Relaxed point defects in VW2B4 (Immm)

Each is one defect in a periodic cell, named by the atoms that it adds and removes. Nearby atoms may have rearranged, and its site needn't be the most stable one. Unless it was free, the lattice is the bulk crystal's, which may come from another functional.

One interstitial H atom (B16HV4W8), relaxed in r2SCAN with the lattice free:
29
Lattice="5.9883 0.0006 -0.0009 -0.0006 -6.1321 0.0007 -4.4906 -4.5986 -7.1785" pbc="T T T"
V 1.497 -4.598 -7.177
B -2.993 -9.198 -6.298
B -0.002 -9.197 -6.326
B -2.993 -6.133 -6.325
B -0.002 -6.132 -6.331
B -1.505 -9.201 -5.361
B 1.502 -9.201 -5.362
B -1.507 -6.132 -5.423
B 1.506 -6.132 -5.422
W 0 -7.68 -4.643
W 2.991 -7.649 -4.59
W -0.001 -4.586 -4.638
W 2.992 -4.615 -4.585
H 0 -6.133 -3.597
W -1.484 -3.068 -2.608
W 1.485 -3.067 -2.609
W -1.526 -6.133 -2.546
W 1.527 -6.132 -2.546
B 0.002 -4.585 -1.773
B 2.993 -4.581 -1.822
B 2.994 -1.551 -1.823
B 0.001 -1.547 -1.774
B 1.501 -4.589 -0.864
B 4.487 -4.589 -0.873
B 1.501 -1.546 -0.876
B 4.487 -1.546 -0.878
V 2.994 -6.133 -0.005
V -0.001 -3.067 -0.004
V 2.995 -3.066 -0.009
